Relaxed structures from a DFT study of a regular O atom near the interface of HfO2/SiO2 on Si(001)

They can include metastable forms and reference structures, such as a clean host or a free molecule. Learned potentials proposed many of the starting structures, and made any amorphous part.

A reaction's end (H5Hf33O130Si122, charge +1), relaxed in r2SCAN:
290
Lattice="10.8885 0 0 0 10.8885 0 1.0762 -0.3654 37.9438" pbc="T T T"
O 2.889 2.707 0.093
O 8.34 8.112 0.178
Si 2.055 7.032 0.34
Si 9.493 9.26 0.252
Si 1.608 1.711 0.408
Si 4.143 9.39 0.407
Si 4.017 3.819 0.45
Si 7.225 6.97 0.481
Si 7.561 1.784 0.554
Si 9.214 3.579 0.592
Si 0.273 8.12 1.507
Si 2.849 0.038 1.601
Si 8.518 0.007 1.711
Si 5.736 2.751 1.67
Si 5.664 8.194 1.735
Si 0.128 2.759 1.844
Si 8.333 5.382 1.781
Si 3.016 5.477 1.776
Si 4.279 1.368 2.975
Si 9.811 6.787 2.984
Si 1.553 9.511 2.98
Si 7.06 9.57 3.043
Si 1.558 4.141 3.098
Si 4.378 6.816 3.14
Si 9.81 1.289 3.188
Si 6.96 4.113 3.162
Si 5.654 0.024 4.381
Si 2.949 2.733 4.385
Si 8.374 2.7 4.438
Si 2.933 8.19 4.388
Si 8.431 8.163 4.361
Si 0.221 5.492 4.451
Si 5.668 5.463 4.539
Si 0.281 10.822 4.481
Si 1.625 1.358 5.786
Si 7.002 1.362 5.781
Si 4.272 4.078 5.806
Si 9.748 4.086 5.782
Si 1.589 6.843 5.785
Si 7.084 6.835 5.802
Si 4.305 9.543 5.764
Si 9.757 9.493 5.792
Si 8.382 -0.008 7.111
Si 0.233 2.72 7.131
Si 5.657 2.726 7.14
Si 2.928 5.468 7.137
Si 5.683 8.188 7.135
Si 2.971 0.014 7.164
Si 8.409 5.447 7.168
Si 0.224 8.156 7.165
Si 4.333 1.377 8.526
Si 9.734 1.356 8.478
Si 1.579 4.109 8.492
Si 7.015 4.08 8.502
Si 4.313 6.807 8.493
Si 9.762 6.805 8.54
Si 1.587 9.525 8.503
Si 7.046 9.544 8.505
Si 11.073 -0.025 9.834
Si 2.972 2.781 9.84
Si 5.711 0.022 9.87
Si 8.363 2.703 9.854
Si 5.664 5.444 9.866
Si 11.114 5.438 9.886
Si 2.968 8.177 9.859
Si 8.384 8.174 9.881
Si 1.578 1.377 11.077
Si 9.698 4.081 11.199
Si 1.6 6.816 11.221
Si 7.005 6.814 11.228
Si 4.369 9.534 11.201
Si 7.042 1.356 11.291
Si 4.332 4.102 11.278
Si 9.721 9.533 11.273
Si 2.982 0.084 12.408
Si 11.074 2.652 12.436
Si 2.978 5.512 12.61
Si 8.354 5.458 12.582
Si 5.693 8.181 12.636
Si 11.125 8.169 12.584
Si 8.343 -0.042 12.702
Si 5.692 2.725 12.664
Si 1.54 4.038 13.714
Si 1.682 9.605 13.752
Si 4.293 1.309 13.941
Si 9.798 1.323 13.932
Si 9.746 6.813 13.941
Si 7.025 4.119 14.035
Si 4.264 6.919 14.051
Si 7.012 9.481 14.162
Si 2.633 2.515 15.071
Si 10.952 5.18 15.082
Si 0.569 0.181 15.17
Si 8.741 2.965 15.194
Si 3.288 8.77 15.232
Si 5.858 5.765 15.315
Si 5.105 10.398 15.253
Si 8.249 7.845 15.466
O 1.58 1.386 15.616
O 9.859 4.079 15.685
O 7.07 6.761 15.77
H 0.859 5.807 16.161
O 3.057 3.341 16.405
O 8.184 2.185 16.517
O 11.204 10.24 16.566
H 5.383 -0.057 16.652
O 5.105 5.416 16.717
O 2.495 8.645 16.694
O 8.916 8.108 16.952
Si 1.287 9.356 17.542
O 6.473 3.559 17.875
Si 7.855 2.724 18.008
Si 2.588 3.389 17.954
O 10.025 5.917 17.977
O 1.063 3.982 18.075
Si 5.308 4.654 18.119
Si 9.787 7.507 18.194
O 11.228 8.243 18.233
O 9.218 3.478 18.506
O 2.677 1.901 18.556
O 3.823 4.216 18.637
Si 10.496 4.502 18.64
O 1.966 10.262 18.698
O 7.434 1.516 18.969
O 5.943 5.579 19.288
Si 2.065 0.77 19.516
O 9.002 7.743 19.624
O 0.563 1.292 19.88
O 6.66 10.082 19.977
O 10.719 4.763 20.211
Si 7.526 0.556 20.25
O 9.123 0.27 20.432
Si 6.375 5.196 20.803
O 2.928 0.598 20.867
Si 10.386 1.047 21.043
O 7.82 4.545 21.084
Si 9.19 8.002 21.218
Hf 5.988 8.81 21.302
O 5.273 4.162 21.432
O 6.365 6.67 21.506
O 7.072 1.221 21.644
O 10.354 8.97 21.584
O 3.243 5.77 21.659
Hf 9.711 4.479 21.815
O 10.024 2.431 21.89
O 4.137 8.246 21.89
O 7.845 8.577 22.044
O 9.317 6.593 22.077
O 1.537 7.709 22.148
O 2.833 3.158 22.162
Si 3.877 4.376 22.184
O 11.042 0.297 22.327
Si 3.001 7.196 22.366
O 5.386 10.286 22.569
Hf 3.132 1.049 22.776
O 11.281 4.831 23.139
Hf 0.683 9.249 23.116
Hf 7.57 6.645 23.32
O 2.575 9.971 23.284
Hf 6.565 0.861 23.525
O 4.888 1.968 23.574
O 1.579 1.83 23.733
O 3.83 4.608 23.845
O 6.456 5.019 23.815
Hf 10.423 1.555 23.941
O 8.848 4.878 23.946
O 8.396 1.995 24.001
O 3.332 7.215 24.044
O 5.868 7.625 24.035
Hf 4.427 9.202 24.112
Hf 1.833 3.844 24.161
Hf 10.419 6.048 24.719
O 11.45 7.845 24.656
O 10.625 10.621 24.729
O 8.717 7.466 24.776
O 6.204 10.158 24.886
Hf 7.494 3.62 25
Hf 5.025 5.937 24.974
O 3.699 0.354 25.058
O 10.982 3.09 25.248
O 6.565 1.684 25.539
O 1.365 5.494 25.461
Hf 4.526 2.218 25.704
O 2.7 3.03 25.896
O 5.577 4.027 25.93
Hf 2.139 7.333 26.002
O 3.698 8.787 26.021
O 6.686 6.29 26.316
O 3.746 6.038 26.505
O 8.593 9.785 26.511
O 9.777 6.012 26.599
Hf 6.812 -0.23 26.741
Hf 8.287 7.6 26.765
Hf 10.511 10.439 26.78
O 1.441 0.795 26.855
O 7.983 3.77 26.898
O 1.263 9.137 26.865
Hf 3.007 10.491 26.889
O 9.911 1.471 27.027
Hf 0.919 2.734 27.134
O 4.669 0.917 27.35
O 6.488 8.829 27.544
Hf 6.491 4.931 27.873
O 9.96 7.959 28.015
O 1.918 6.912 28.067
O 7.249 1.148 28.182
O 10.373 3.928 28.201
O 2.217 3.802 28.319
Hf 8.859 2.511 28.361
O 4.881 3.685 28.446
Hf 3.361 5.484 28.477
O 8.009 6.183 28.54
Hf 9.943 5.874 28.732
O 5.208 6.402 28.84
O 2.748 9.726 28.859
O 10.595 10.352 28.877
Hf 11.701 8.531 28.97
Hf 5.574 1.895 29.173
O 0.897 1.874 29.365
O 7.274 3.485 29.388
Hf 5.769 8.335 29.369
O 5.391 10.487 29.639
O 3.714 1.514 29.904
O 11.048 6.956 30.119
Hf 2.336 2.974 30.187
O 9.244 1.894 30.271
O 2.897 5.127 30.376
O 7.384 8.225 30.361
Hf 3.592 10.368 30.496
Hf 10.865 0.507 30.59
O 9.517 4.68 30.741
O 4.402 8.474 30.873
O 0.895 9.384 30.89
O 5.825 2.523 31.221
Hf 7.906 3.269 31.362
O 1.926 0.872 31.613
O 1.038 3.707 31.642
Si 7.706 8.451 31.925
Si 10.559 4.516 31.953
O 3.474 3.393 32.069
O 7.078 4.953 32.076
Hf 11.156 7.88 32.126
O 2.393 7.223 32.243
O 9.168 7.908 32.224
O 9.85 0.147 32.318
O 7.434 9.998 32.287
Hf 2.483 5.201 32.423
Si 4.804 2.609 32.483
O 7.766 1.763 32.634
O 11.222 5.824 32.624
O 3.22 9.85 32.68
O 6.506 7.626 32.753
Si 8.357 0.299 32.919
O 4.243 1.143 32.924
Hf 4.067 7.963 32.914
Si 2.734 0.477 32.984
O 4.744 5.963 32.951
O 9.756 3.602 33.067
Si 6.391 5.975 33.081
O 5.411 3.323 33.835
O 11.264 8.671 33.95
O 1.918 0.752 34.321
O 2.462 5.212 34.407
O 8.117 0.123 34.543
O 7.201 5.865 34.504
Si 9.97 3.451 34.716
O 3.442 7.648 34.799
O 11.482 2.865 35.07
O 8.77 2.542 35.269
O 3.426 2.567 35.331
Si 5.025 2.82 35.326
O 9.652 4.922 35.287
O 9.312 7.46 35.262
Si 1.906 1.927 35.438
Si 2.496 6.471 35.41
Si 10.815 8.119 35.384
Si 8.505 6.074 35.469
Si 7.784 1.297 35.59
O 6.182 1.756 35.709
O 11.899 6.981 35.824
H 4.52 4.744 36.524
O 5.201 4.013 36.585
O 10.842 9.226 36.606
O 3.07 5.847 36.837
O 1.862 1.252 36.909
O 7.863 5.996 36.965
O 8.168 0.779 37.059
H 5.863 9.594 37.136
H 10.773 3.636 37.206
O 4.145 7.876 37.876

A reaction's end (H5Hf33O130Si122, charge +1), relaxed in HSE06:
290
Lattice="10.8885 0 0 0 10.8885 0 1.0762 -0.3654 37.9438" pbc="T T T"
Si 3.779 4.067 0.116
O 2.892 2.735 0.16
O 8.349 8.1 0.218
Si 9.491 9.252 0.248
Si 1.609 1.725 0.413
Si 1.996 7.088 0.356
Si 4.134 9.393 0.402
Si 7.221 6.97 0.487
Si 7.606 1.77 0.567
Si 9.217 3.584 0.611
H 5.224 3.543 0.739
Si 0.258 8.161 1.543
Si 2.851 0.048 1.598
Si 8.541 -0.009 1.715
Si 5.664 8.207 1.729
Si 8.337 5.388 1.796
Si 2.988 5.532 1.768
Si 5.879 2.629 1.903
Si 0.129 2.76 1.855
Si 4.243 1.352 3.017
Si 9.81 6.8 2.998
Si 1.557 9.534 2.997
Si 7.061 9.576 3.042
Si 1.567 4.15 3.087
Si 4.398 6.82 3.132
Si 9.822 1.286 3.197
Si 7.023 4.146 3.249
Si 5.665 0.023 4.395
Si 2.944 2.755 4.402
Si 0.234 5.501 4.447
Si 2.942 8.192 4.382
Si 8.428 8.171 4.369
Si 8.416 2.692 4.48
Si 0.291 10.834 4.5
Si 5.668 5.482 4.566
Si 1.628 1.373 5.801
Si 7.009 1.365 5.794
Si 4.276 4.087 5.819
Si 9.778 4.099 5.8
Si 1.597 6.852 5.782
Si 7.088 6.853 5.819
Si 4.31 9.543 5.769
Si 9.76 9.5 5.796
Si 8.389 -0.004 7.118
Si 5.663 2.732 7.145
Si 2.932 5.48 7.141
Si 5.688 8.199 7.147
Si 2.978 0.02 7.164
Si 0.247 2.73 7.15
Si 8.418 5.454 7.17
Si 0.23 8.162 7.162
Si 4.339 1.382 8.527
Si 9.738 1.364 8.48
Si 1.591 4.121 8.5
Si 7.023 4.087 8.501
Si 4.317 6.815 8.495
Si 9.771 6.812 8.539
Si 1.592 9.532 8.498
Si 7.053 9.553 8.51
Si 11.078 -0.02 9.828
Si 2.981 2.788 9.838
Si 5.717 0.029 9.869
Si 8.367 2.71 9.852
Si 5.669 5.449 9.86
Si 11.12 5.446 9.885
Si 2.972 8.186 9.856
Si 8.391 8.179 9.877
Si 1.583 1.384 11.067
Si 9.703 4.089 11.191
Si 1.605 6.825 11.214
Si 7.008 6.82 11.218
Si 4.375 9.54 11.195
Si 7.046 1.363 11.287
Si 4.339 4.109 11.272
Si 9.726 9.54 11.264
Si 2.988 0.092 12.395
Si 11.077 2.656 12.422
Si 2.985 5.521 12.598
Si 8.357 5.466 12.567
Si 5.699 8.185 12.624
Si 11.128 8.175 12.572
Si 8.346 -0.039 12.689
Si 5.695 2.732 12.655
Si 1.544 4.046 13.693
Si 1.689 9.61 13.731
Si 4.295 1.316 13.927
Si 9.8 1.326 13.915
Si 9.747 6.82 13.924
Si 7.029 4.128 14.017
Si 4.271 6.926 14.039
Si 7.018 9.482 14.145
Si 0.573 0.184 15.145
Si 2.633 2.523 15.053
Si 10.95 5.182 15.056
Si 8.738 2.969 15.174
Si 3.295 8.779 15.209
Si 5.111 10.401 15.226
Si 5.865 5.77 15.303
Si 8.254 7.851 15.454
O 1.578 1.393 15.574
O 9.855 4.083 15.643
O 7.073 6.771 15.742
H 0.849 5.803 16.141
O 3.038 3.344 16.389
O 8.178 2.195 16.495
O 11.216 10.248 16.538
H 5.393 -0.059 16.625
O 5.123 5.411 16.703
O 2.505 8.661 16.669
O 8.921 8.109 16.935
Si 1.297 9.369 17.519
Si 2.577 3.398 17.939
O 6.466 3.546 17.865
Si 7.855 2.726 17.991
O 10.039 5.932 17.969
O 1.06 4.001 18.065
Si 5.31 4.647 18.107
Si 9.797 7.519 18.182
O 11.236 8.256 18.201
O 2.654 1.915 18.544
O 9.211 3.498 18.467
O 3.82 4.218 18.608
Si 10.491 4.513 18.631
O 1.972 10.275 18.672
O 7.454 1.515 18.953
O 5.942 5.565 19.279
Si 2.056 0.776 19.503
O 9.022 7.761 19.611
O 11.438 1.274 19.87
O 6.652 10.089 19.959
Si 7.52 0.557 20.239
O 10.696 4.752 20.201
O 9.113 0.268 20.432
O 2.921 0.612 20.848
Si 6.362 5.195 20.801
Si 10.378 1.042 21.039
O 7.801 4.544 21.088
Si 9.184 7.998 21.211
Hf 5.978 8.81 21.282
O 5.254 4.173 21.429
O 6.349 6.67 21.493
O 7.057 1.22 21.627
O 10.338 8.961 21.608
O 3.229 5.779 21.664
Hf 9.695 4.477 21.814
O 10.019 2.426 21.88
O 4.136 8.247 21.882
O 7.832 8.565 22.019
O 9.298 6.586 22.058
O 1.54 7.725 22.143
O 2.825 3.171 22.165
Si 3.864 4.388 22.189
O 11.034 0.295 22.32
Si 2.998 7.207 22.366
O 5.403 10.269 22.566
Hf 3.111 1.057 22.762
O 11.256 4.824 23.14
Hf 0.682 9.253 23.12
Hf 7.555 6.646 23.311
O 2.579 9.981 23.271
Hf 6.559 0.863 23.512
O 4.867 1.949 23.561
O 1.564 1.841 23.715
O 3.82 4.616 23.844
O 6.448 5.023 23.823
Hf 10.416 1.562 23.932
O 8.833 4.88 23.935
O 8.386 2.001 23.993
O 3.327 7.226 24.04
O 5.86 7.62 24.04
Hf 4.425 9.207 24.113
Hf 1.822 3.85 24.165
Hf 10.403 6.05 24.716
O 11.441 7.847 24.653
O 10.622 10.634 24.724
O 8.704 7.453 24.771
O 6.196 10.169 24.884
Hf 7.48 3.623 25.007
Hf 5.02 5.934 24.985
O 3.687 0.35 25.065
O 10.979 3.083 25.247
O 1.351 5.501 25.449
O 6.55 1.693 25.516
Hf 4.512 2.207 25.69
O 2.688 3.026 25.885
O 5.563 4.024 25.931
Hf 2.133 7.333 26.001
O 3.685 8.791 26.015
O 6.674 6.286 26.327
O 3.731 6.042 26.506
O 8.592 9.78 26.506
O 9.762 6.01 26.596
Hf 6.812 -0.233 26.738
Hf 8.279 7.593 26.767
Hf 10.509 10.447 26.776
O 1.436 0.792 26.859
O 7.962 3.766 26.906
O 1.258 9.138 26.866
Hf 2.999 10.487 26.899
O 9.908 1.473 27.035
Hf 0.91 2.729 27.139
O 4.664 0.923 27.342
O 6.493 8.837 27.558
Hf 6.484 4.933 27.888
O 9.953 7.943 28.013
O 1.91 6.911 28.06
O 7.235 1.15 28.171
O 10.361 3.925 28.199
O 2.211 3.797 28.314
Hf 8.847 2.51 28.368
O 4.878 3.698 28.469
Hf 3.352 5.483 28.484
O 8.002 6.185 28.543
Hf 9.934 5.872 28.728
O 5.192 6.413 28.845
O 2.746 9.721 28.867
O 10.594 10.34 28.863
Hf 11.694 8.524 28.964
Hf 5.562 1.889 29.172
O 0.887 1.876 29.37
O 7.27 3.477 29.399
Hf 5.759 8.346 29.384
O 5.374 10.488 29.634
O 3.702 1.513 29.899
O 11.036 6.948 30.111
Hf 2.327 2.979 30.187
O 9.227 1.872 30.266
O 2.861 5.123 30.373
O 7.365 8.247 30.385
Hf 3.583 10.37 30.509
Hf 10.858 0.493 30.578
O 9.519 4.64 30.77
O 4.404 8.491 30.898
O 0.877 9.366 30.879
O 5.838 2.476 31.222
Hf 7.902 3.243 31.378
O 1.915 0.844 31.608
O 1.049 3.689 31.669
Si 7.701 8.431 31.949
O 3.492 3.394 32.039
Si 10.568 4.494 31.974
O 7.064 4.924 32.093
Hf 11.144 7.863 32.12
O 9.158 7.868 32.212
O 9.858 0.121 32.297
O 2.389 7.215 32.26
Hf 2.498 5.191 32.443
O 7.448 9.969 32.354
Si 4.801 2.587 32.47
O 11.23 5.813 32.615
O 7.795 1.735 32.657
O 3.196 9.838 32.7
O 6.502 7.599 32.764
Si 8.39 0.274 32.942
O 4.218 1.126 32.889
Hf 4.052 7.957 32.944
Si 2.714 0.465 32.986
O 4.731 5.958 32.955
O 9.78 3.592 33.105
Si 6.378 5.951 33.094
O 5.408 3.304 33.805
O 11.197 8.696 33.932
O 1.9 0.763 34.318
O 2.438 5.208 34.423
O 7.193 5.848 34.513
O 8.228 0.104 34.575
Si 9.985 3.446 34.748
O 3.426 7.626 34.823
O 11.498 2.872 35.115
O 3.46 2.52 35.331
O 8.796 2.528 35.308
Si 5.069 2.811 35.313
O 9.639 4.915 35.314
O 9.271 7.462 35.273
Si 1.934 1.932 35.439
Si 2.457 6.462 35.43
Si 10.77 8.128 35.361
Si 8.487 6.063 35.476
Si 7.794 1.282 35.579
O 6.188 1.649 35.569
O 11.847 6.991 35.765
O 5.309 3.911 36.518
O 10.814 9.218 36.607
O 1.883 1.255 36.918
O 2.893 5.896 36.912
O 7.863 5.994 36.983
O 8.097 0.831 37.1
H 5.854 9.598 37.135
H 10.772 3.65 37.23
O 4.114 7.904 37.891

A reaction's end (H5Hf33O130Si122, charge +1), relaxed in HSE06:
290
Lattice="10.8885 0 0 0 10.8885 0 1.0762 -0.3654 37.9438" pbc="T T T"
O 2.927 2.739 0.073
O 8.316 8.078 0.176
Si 9.455 9.24 0.253
Si 1.65 1.742 0.417
Si 2.004 7.059 0.359
Si 4.126 9.384 0.421
Si 4.041 3.843 0.474
Si 7.198 6.952 0.505
Si 7.546 1.783 0.58
Si 9.203 3.569 0.624
Si 0.247 8.147 1.536
Si 2.856 0.054 1.615
Si 8.502 -0.004 1.716
Si 5.732 2.756 1.711
Si 0.14 2.762 1.849
Si 8.325 5.378 1.804
Si 3 5.502 1.771
Si 5.647 8.193 1.751
Si 4.278 1.371 3
Si 9.798 6.796 2.997
Si 1.539 9.536 2.99
Si 1.561 4.151 3.102
Si 7.049 9.568 3.054
Si 9.812 1.284 3.18
Si 6.958 4.115 3.189
Si 4.364 6.816 3.151
Si 5.65 0.023 4.393
Si 2.943 2.74 4.394
Si 8.381 2.698 4.437
Si 2.921 8.201 4.387
Si 8.419 8.164 4.372
Si 0.217 5.498 4.452
Si 0.274 10.834 4.493
Si 5.658 5.469 4.551
Si 1.617 1.369 5.793
Si 7.003 1.364 5.78
Si 4.265 4.082 5.813
Si 9.747 4.089 5.78
Si 7.074 6.84 5.811
Si 1.582 6.852 5.783
Si 4.296 9.546 5.768
Si 9.75 9.498 5.794
Si 8.378 -0.003 7.11
Si 0.228 2.728 7.133
Si 5.655 2.729 7.136
Si 2.921 5.477 7.134
Si 5.674 8.194 7.137
Si 2.964 0.02 7.162
Si 8.405 5.448 7.164
Si 0.218 8.161 7.162
Si 4.329 1.382 8.521
Si 9.728 1.362 8.473
Si 1.574 4.118 8.488
Si 7.011 4.083 8.496
Si 4.306 6.812 8.489
Si 9.757 6.808 8.533
Si 1.582 9.53 8.496
Si 7.04 9.55 8.499
Si 11.067 -0.02 9.823
Si 8.358 2.708 9.846
Si 2.968 2.788 9.829
Si 5.706 0.027 9.862
Si 5.658 5.447 9.854
Si 11.11 5.444 9.879
Si 2.962 8.183 9.851
Si 8.379 8.178 9.869
Si 1.573 1.383 11.061
Si 9.694 4.087 11.186
Si 1.596 6.823 11.209
Si 6.998 6.819 11.211
Si 4.366 9.539 11.19
Si 7.037 1.361 11.28
Si 4.327 4.108 11.264
Si 9.716 9.538 11.257
Si 2.979 0.091 12.389
Si 11.069 2.656 12.417
Si 5.685 2.731 12.646
Si 2.976 5.52 12.593
Si 8.348 5.466 12.56
Si 5.69 8.184 12.62
Si 11.119 8.175 12.566
Si 8.338 -0.039 12.684
Si 1.537 4.045 13.689
Si 1.679 9.61 13.727
Si 4.287 1.315 13.919
Si 9.793 1.326 13.91
Si 9.739 6.82 13.917
Si 7.021 4.127 14.009
Si 4.264 6.924 14.035
Si 7.011 9.481 14.14
Si 2.627 2.522 15.047
Si 10.941 5.182 15.049
Si 0.567 0.186 15.142
Si 8.731 2.97 15.167
Si 3.288 8.779 15.203
Si 5.104 10.401 15.219
Si 5.861 5.77 15.297
Si 8.248 7.85 15.45
O 1.572 1.394 15.575
O 9.846 4.085 15.642
O 7.068 6.77 15.743
H 0.839 5.802 16.136
O 3.04 3.342 16.385
O 8.175 2.198 16.493
O 11.212 10.252 16.539
H 5.382 -0.06 16.619
O 5.124 5.409 16.703
O 2.501 8.662 16.667
O 8.915 8.107 16.935
Si 1.295 9.371 17.514
Si 2.579 3.399 17.933
O 6.467 3.546 17.877
Si 7.858 2.727 17.988
O 10.039 5.934 17.974
O 1.062 4.001 18.064
Si 5.311 4.648 18.105
Si 9.796 7.522 18.178
O 11.233 8.26 18.202
O 2.657 1.916 18.544
O 9.214 3.498 18.47
O 3.821 4.218 18.608
Si 10.494 4.513 18.626
O 1.97 10.274 18.672
O 7.464 1.515 18.954
O 5.94 5.567 19.282
Si 2.058 0.776 19.497
O 9.025 7.762 19.614
O 11.441 1.277 19.871
O 6.658 10.091 19.963
Si 7.526 0.561 20.239
O 10.701 4.749 20.2
O 9.117 0.267 20.442
O 2.922 0.614 20.846
Si 6.365 5.195 20.799
Si 10.384 1.043 21.041
O 7.806 4.549 21.093
Si 9.19 7.998 21.211
Hf 5.986 8.809 21.279
O 5.26 4.173 21.433
O 6.352 6.669 21.497
O 7.061 1.224 21.628
O 10.341 8.962 21.616
O 3.237 5.782 21.668
Hf 9.702 4.479 21.81
O 10.025 2.426 21.886
O 4.144 8.25 21.895
O 7.836 8.562 22.021
O 9.307 6.587 22.062
O 1.548 7.728 22.146
O 2.829 3.174 22.168
Si 3.871 4.389 22.19
O 11.044 0.298 22.323
Si 3.005 7.209 22.37
O 5.414 10.267 22.567
Hf 3.115 1.06 22.756
O 11.262 4.824 23.142
Hf 0.69 9.257 23.121
Hf 7.561 6.644 23.31
O 2.587 9.985 23.275
Hf 6.564 0.864 23.511
O 4.872 1.948 23.562
O 1.572 1.843 23.719
O 3.827 4.616 23.847
O 6.454 5.022 23.828
Hf 10.424 1.565 23.932
O 8.839 4.881 23.94
O 8.392 2.002 23.998
O 3.332 7.225 24.044
O 5.867 7.617 24.046
Hf 4.435 9.206 24.112
Hf 1.828 3.852 24.166
Hf 10.41 6.053 24.714
O 11.447 7.85 24.655
O 10.629 10.637 24.728
O 8.708 7.453 24.772
O 6.204 10.17 24.887
Hf 7.488 3.624 25.008
Hf 5.026 5.935 24.987
O 3.697 0.351 25.073
O 10.987 3.083 25.252
O 1.357 5.503 25.45
O 6.556 1.694 25.519
Hf 4.519 2.209 25.691
O 2.695 3.029 25.889
O 5.572 4.026 25.939
Hf 2.139 7.335 26
O 3.693 8.79 26.017
O 6.68 6.289 26.333
O 3.737 6.042 26.508
O 8.6 9.782 26.508
O 9.771 6.013 26.596
Hf 6.821 -0.23 26.739
Hf 8.286 7.595 26.767
Hf 10.518 10.447 26.776
O 1.445 0.792 26.865
O 7.97 3.768 26.91
O 1.267 9.14 26.868
Hf 3.01 10.489 26.898
O 9.919 1.474 27.042
Hf 0.921 2.73 27.14
O 4.67 0.931 27.351
O 6.5 8.843 27.563
Hf 6.493 4.935 27.889
O 9.963 7.948 28.012
O 1.914 6.91 28.061
O 7.244 1.153 28.176
O 10.371 3.927 28.203
O 2.222 3.797 28.321
Hf 8.856 2.514 28.368
O 4.888 3.7 28.477
Hf 3.359 5.484 28.482
O 8.015 6.182 28.544
Hf 9.947 5.878 28.724
O 5.197 6.416 28.846
O 2.761 9.717 28.866
O 10.606 10.342 28.868
Hf 11.706 8.527 28.964
Hf 5.572 1.892 29.178
O 0.907 1.879 29.378
O 7.28 3.478 29.406
Hf 5.755 8.348 29.383
O 5.378 10.491 29.643
O 3.718 1.518 29.919
O 11.044 6.957 30.113
Hf 2.343 2.985 30.195
O 9.243 1.878 30.267
O 2.875 5.125 30.376
O 7.355 8.221 30.389
Hf 3.584 10.37 30.512
Hf 10.874 0.498 30.577
O 9.529 4.642 30.778
O 4.409 8.495 30.909
O 0.905 9.376 30.881
O 5.849 2.498 31.238
Hf 7.919 3.247 31.377
O 1.939 0.858 31.622
O 1.062 3.696 31.673
Si 7.708 8.425 31.945
Si 10.579 4.498 31.981
O 3.509 3.41 32.063
O 7.084 4.927 32.12
Hf 11.153 7.874 32.12
O 9.168 7.869 32.201
O 9.87 0.116 32.29
O 2.392 7.23 32.262
O 7.455 9.97 32.328
Hf 2.501 5.205 32.442
Si 4.821 2.608 32.487
O 7.808 1.733 32.649
O 11.237 5.823 32.615
O 3.223 9.861 32.716
O 6.529 7.599 32.793
Si 8.399 0.269 32.924
O 4.245 1.154 32.933
Si 2.74 0.489 32.999
O 4.737 5.968 32.958
Hf 4.051 7.97 32.955
O 9.797 3.596 33.114
Si 6.379 5.954 33.102
O 5.435 3.312 33.844
O 11.175 8.697 33.935
O 1.935 0.803 34.331
O 2.443 5.213 34.416
O 8.232 0.086 34.554
O 7.139 5.814 34.563
Si 9.989 3.445 34.758
O 3.411 7.633 34.821
O 11.507 2.888 35.13
O 8.79 2.521 35.293
Si 5.085 2.751 35.321
O 9.616 4.91 35.322
O 9.242 7.454 35.269
O 3.485 2.566 35.379
Si 2.442 6.465 35.43
Si 10.749 8.124 35.364
Si 1.945 1.956 35.467
Si 8.472 6.058 35.49
Si 7.827 1.249 35.582
O 6.203 1.618 35.599
O 11.822 6.976 35.744
H 6.057 4.623 36.425
O 5.441 3.889 36.609
O 10.792 9.206 36.607
O 1.902 1.261 36.926
O 2.894 5.9 36.895
O 7.803 5.957 36.987
O 8.155 0.786 37.081
H 5.848 9.58 37.149
H 10.735 3.632 37.232
O 4.119 7.883 37.901
